Relaxed point defects in Zn3BeO4 (Pmn21)

Each is one defect in a periodic cell, named by the atoms that it adds and removes. Nearby atoms may have rearranged, and its site needn't be the most stable one. Unless it was free, the lattice is the bulk crystal's, which may come from another functional.

Be in place of one O atom (Be9O31Zn24, charge +2), loosely relaxed in r2SCAN:
64
Lattice="6.1625 5.3504 -5.0109 6.1625 -5.3504 -5.0109 -6.1625 5.3504 -5.0109" pbc="T T T"
O 6.149 4.65 -13.053
Zn 4.58 3.576 -12.556
Zn 7.701 3.583 -12.533
Zn 3.136 6.156 -12.545
O 6.12 0.986 -10.911
O 9.231 0.665 -10.586
O 1.724 3.616 -10.588
O 4.465 3.599 -10.578
O 3.128 5.962 -10.58
O 1.745 8.983 -10.551
O 7.883 3.621 -10.542
O 3.086 0.641 -10.345
Zn 1.617 7.069 -10.057
Zn 7.709 1.715 -9.994
Be 3.077 4.41 -10.043
Zn 6.156 4.515 -10.041
Zn 0.069 9.929 -10.014
Zn 1.504 1.812 -9.87
Zn 4.631 1.768 -9.903
Zn 0.068 4.408 -9.788
O 9.239 -0.964 -8.419
O 2.998 4.386 -8.398
O 3.127 -1.008 -8.314
O -1.446 6.878 -8.185
O 6.167 -0.636 -8.131
O 6.231 4.7 -8.067
O 1.31 7.034 -8.079
O -1.337 1.676 -8.048
O 7.573 1.7 -8.03
O 1.421 1.651 -7.94
O 4.823 1.723 -7.917
Zn -1.212 3.61 -7.571
Zn 1.334 3.668 -7.603
Zn 4.611 3.701 -7.603
Zn 4.716 -1.798 -7.497
Zn 7.679 -1.714 -7.523
Zn 3.121 0.786 -7.539
Be 0.014 0.883 -7.475
Be 6.227 0.86 -7.502
Zn 7.739 3.57 -7.51
Zn 3.059 6.16 -7.541
Be -0.033 6.538 -7.442
Zn -3.507 6.18 -7.123
O 6.227 -4.382 -5.887
O 6.246 0.775 -5.832
O 0.041 0.917 -5.848
O -1.684 3.648 -5.604
O 1.731 3.664 -5.634
O 4.494 3.783 -5.607
O 4.477 -1.74 -5.533
O 3.257 0.639 -5.363
Zn 4.854 1.974 -5.427
Be 3.082 -1.081 -5.111
Zn 1.574 1.804 -5.066
Zn 0.02 4.509 -5.076
Zn 4.631 -3.648 -5.006
Zn -1.525 1.761 -5.036
Be 3.072 4.458 -5.049
Be -3.034 4.373 -4.949
Be 3.936 0.429 -3.942
O 3.238 -0.813 -3.307
O -1.395 1.668 -3.052
O 1.332 1.735 -3.093
Be -0.031 0.929 -2.527

Be in place of one O atom (Be9O31Zn24, charge +4), loosely relaxed in r2SCAN:
64
Lattice="6.1625 5.3504 -5.0109 6.1625 -5.3504 -5.0109 -6.1625 5.3504 -5.0109" pbc="T T T"
O 6.125 4.752 -13.114
Zn 4.607 3.586 -12.539
Zn 7.615 3.602 -12.481
O 1.777 3.58 -10.579
O 4.506 3.619 -10.579
O 3.122 5.942 -10.616
Zn 1.708 1.699 -10.47
O 7.897 3.611 -10.527
O 1.786 8.972 -10.513
Zn 7.697 1.711 -10.059
Zn 0.055 9.787 -10.06
Zn 4.67 1.767 -10.018
Be 3.138 4.388 -10.049
Zn 6.191 4.509 -10.036
Zn 1.636 7.088 -10.035
Be -1.474 3.383 -8.678
O 9.273 -0.917 -8.427
O 3.064 4.349 -8.406
O 3.028 -0.916 -8.227
O -1.35 1.836 -8.193
O -0.205 4.451 -8.18
O 4.865 1.725 -8.074
O 7.556 1.694 -8.095
O 6.257 4.672 -8.091
O -1.374 7.029 -8.052
O 1.361 7.037 -8.065
O 6.157 -0.659 -7.879
Zn 7.77 -1.741 -7.561
Zn 9.236 0.86 -7.565
Zn 3.083 6.165 -7.597
Be 0.017 6.386 -7.555
Zn 4.636 -1.869 -7.52
Be -0.384 0.793 -7.478
Be 6.236 0.963 -7.489
Zn 4.678 3.628 -7.55
Zn 7.757 3.552 -7.481
Zn 1.491 3.891 -7.464
Zn 3.494 0.67 -7.33
Zn -1.549 4.663 -6.722
O -0.015 0.935 -5.976
O 6.195 1.001 -5.86
O -0.033 6.109 -5.941
O 1.725 3.593 -5.592
O 4.48 3.652 -5.586
O -2.944 5.882 -5.645
O 3.015 5.924 -5.637
O 4.521 -1.816 -5.367
O 3.12 0.593 -5.445
Zn 4.625 -3.856 -5.193
Zn 6.286 -0.801 -5.225
O -1.638 3.619 -5.176
Zn 1.526 1.72 -5.116
Be 3.115 4.393 -5.053
Be 3.074 -0.991 -4.999
Zn -1.545 1.698 -5.005
Zn 4.672 1.817 -5.008
Be -3.094 4.365 -4.829
Zn 0.162 4.456 -4.777
O 3.301 -1.103 -3.287
O 1.352 1.719 -3.107
O -1.36 1.628 -3.014
Zn 3.019 0.861 -2.806
Be 0.022 0.855 -2.551
O 0.096 0.853 -0.901

Be in place of one O atom (Be9O31Zn24, charge -2), loosely relaxed in r2SCAN:
64
Lattice="6.1625 5.3504 -5.0109 6.1625 -5.3504 -5.0109 -6.1625 5.3504 -5.0109" pbc="T T T"
O 6.198 4.412 -12.989
Zn 4.519 3.47 -12.501
Zn 7.889 3.655 -12.421
O 6.172 1.069 -10.881
O 1.802 3.687 -10.672
O 3.009 0.709 -10.628
O 9.312 0.669 -10.565
O 4.456 3.635 -10.546
O 7.902 3.645 -10.469
O 3.114 6.034 -10.548
O 1.726 8.996 -10.529
Zn 4.549 1.727 -9.985
Zn 7.772 1.741 -9.999
Zn 0.016 4.369 -9.977
Be 3.094 4.442 -10.023
Zn 1.53 7.09 -9.987
Zn 0.021 9.883 -9.991
Zn 1.462 1.837 -9.863
Zn 6.166 4.374 -9.922
O 9.228 -0.972 -8.373
O 3.068 -0.727 -8.388
O 3.079 4.404 -8.386
Be -0.224 2.194 -8.307
O 6.191 -0.583 -8.123
O -1.319 1.158 -8.108
O 0.247 5.047 -8.147
O -1.378 7.035 -8.094
O 4.809 1.719 -8.038
O 7.551 1.733 -8.032
O 6.181 4.656 -8.025
O 1.491 7.198 -8.019
Zn 7.633 -1.796 -7.568
Zn 4.622 -1.643 -7.633
Zn 2.82 1.124 -7.619
Zn 1.476 3.437 -7.561
Zn 9.152 0.768 -7.494
Be 6.155 0.937 -7.495
Zn 4.603 3.587 -7.476
Zn 7.787 3.624 -7.481
Zn -1.272 3.883 -7.488
Zn 3.092 6.15 -7.548
Be 0.093 6.443 -7.525
Be -0.353 0.326 -7.245
O 6.187 0.896 -5.87
O -0.067 0.762 -5.81
O 4.378 -1.629 -5.697
O 3.039 0.662 -5.591
O 4.484 3.64 -5.508
O 1.756 3.743 -5.536
O -1.733 3.774 -5.498
Zn 4.708 -3.511 -5.219
Zn 1.509 1.82 -5.174
Zn 4.607 1.701 -5.063
Zn -1.537 1.869 -5.056
Zn 0.049 4.585 -5.09
Be 3.099 -0.882 -5.01
Be 3.128 4.446 -4.993
Be -3.122 4.527 -5.002
O 3.178 -0.925 -3.357
O 1.333 1.687 -3.178
O -1.37 1.738 -3.076
Be 0.01 0.899 -2.576
Zn 3.029 0.865 -2.56
O 0.047 0.847 -0.965

Be in place of one O atom (Be9O31Zn24, charge +3, atomic moments summing to 0.6 μB), loosely relaxed in r2SCAN:
64
Lattice="6.1625 5.3504 -5.0109 6.1625 -5.3504 -5.0109 -6.1625 5.3504 -5.0109" pbc="T T T"
O 6.117 4.751 -13.112
Zn 4.607 3.562 -12.563
Zn 7.633 3.623 -12.49
O 1.8 3.568 -10.569
O 4.524 3.621 -10.594
O 3.129 5.953 -10.625
O 7.898 3.617 -10.526
O 1.791 8.974 -10.526
Zn 7.701 1.715 -10.057
Be 3.152 4.396 -10.057
Zn 0.065 9.813 -10.071
Zn 1.704 1.707 -10.009
Zn 4.672 1.765 -10.013
Zn 6.193 4.521 -10.023
Zn 1.634 7.092 -10.043
Be -1.478 3.38 -8.687
O 9.251 -0.949 -8.429
O 3.09 4.369 -8.417
O 3.026 -0.882 -8.25
O -1.379 1.824 -8.205
O -0.161 4.37 -8.181
O 4.839 1.712 -8.066
O 7.536 1.702 -8.095
O 6.257 4.692 -8.068
O -1.371 6.995 -8.069
O 1.369 7.058 -8.068
O 6.19 -0.665 -7.906
Zn 9.219 0.84 -7.587
Zn 1.548 3.522 -7.608
Zn 3.056 6.128 -7.575
Be 0.041 6.391 -7.552
Zn 4.616 -1.783 -7.521
Zn 7.762 -1.795 -7.515
Be -0.377 0.809 -7.481
Zn 3.156 0.891 -7.509
Be 6.198 0.943 -7.489
Zn 4.685 3.619 -7.549
Zn 7.776 3.562 -7.496
Zn -1.495 4.65 -6.746
O -0.039 0.939 -5.963
O 6.205 0.985 -5.857
O -0.03 6.118 -5.943
O 1.744 3.583 -5.646
O 4.499 3.647 -5.576
O -2.96 5.902 -5.644
O 3.028 5.93 -5.612
O 3.108 0.597 -5.54
O 4.525 -1.806 -5.372
Zn 4.651 -3.843 -5.236
Zn 6.31 -0.807 -5.204
O -1.629 3.627 -5.189
Zn 1.539 1.715 -5.12
Be 3.112 4.38 -5.066
Be 3.087 -0.953 -5.033
Zn -1.547 1.705 -4.96
Zn 4.634 1.768 -5.046
Be -3.083 4.378 -4.851
Zn 0.209 4.441 -4.803
O 3.31 -1.07 -3.298
O 1.346 1.712 -3.147
O -1.373 1.661 -2.96
Zn 2.987 0.89 -2.662
Be 0.05 0.894 -2.515
O 0.174 0.907 -0.863

Be in place of one O atom (Be9O31Zn24, charge -1, atomic moments summing to 0.6 μB), loosely relaxed in r2SCAN:
64
Lattice="6.1625 5.3504 -5.0109 6.1625 -5.3504 -5.0109 -6.1625 5.3504 -5.0109" pbc="T T T"
O 6.205 4.436 -13.001
Zn 4.533 3.478 -12.526
Zn 7.881 3.644 -12.433
O 6.174 1.063 -10.88
O 9.253 0.637 -10.579
O 3.05 0.696 -10.615
O 1.773 3.661 -10.624
O 4.464 3.656 -10.563
O 3.102 6.022 -10.562
O 7.888 3.665 -10.479
O 1.734 9.008 -10.536
Zn 4.581 1.753 -9.99
Zn 7.751 1.765 -10.001
Zn 0.01 4.431 -9.965
Be 3.096 4.439 -10.027
Zn 1.536 7.108 -10.002
Zn 0.027 9.887 -10.004
Zn 6.163 4.422 -9.905
Zn 1.565 1.814 -9.8
O 9.208 -0.998 -8.396
O 3.095 -0.784 -8.4
O 3.095 4.401 -8.395
Be -0.314 2.209 -8.337
O 6.206 -0.591 -8.139
O -1.344 1.167 -8.115
O 0.23 4.999 -8.09
O -1.37 7.034 -8.095
O 4.828 1.728 -8.039
O 7.552 1.744 -8.035
O 6.176 4.692 -7.988
O 1.471 7.192 -8.034
Zn 4.648 -1.648 -7.618
Zn 2.899 1.06 -7.637
Zn 1.501 3.419 -7.631
Zn 3.062 6.141 -7.558
Zn 7.635 -1.789 -7.53
Zn 9.132 0.746 -7.509
Be 6.168 0.935 -7.511
Zn 4.611 3.593 -7.479
Zn 7.777 3.632 -7.487
Zn -1.348 3.909 -7.522
Be 0.092 6.436 -7.515
Be -0.343 0.345 -7.244
O 6.229 -4.416 -5.873
O 6.192 0.897 -5.878
O -0.052 0.811 -5.817
O 4.399 -1.637 -5.673
O 3.054 0.669 -5.63
O 1.738 3.662 -5.611
O 4.485 3.646 -5.513
O -1.703 3.733 -5.536
Zn 4.603 -3.535 -5.243
Zn 4.618 1.712 -5.063
Zn 1.532 1.778 -5.103
Zn 0.068 4.581 -5.112
Be 3.09 -0.872 -5.024
Zn -1.559 1.838 -5.019
Be 3.101 4.412 -5.022
Be -3.09 4.502 -5.014
O 3.136 -0.88 -3.376
O 1.338 1.699 -3.129
O -1.376 1.734 -3.029
Be 0.019 0.928 -2.516
Zn 3.041 0.891 -2.533
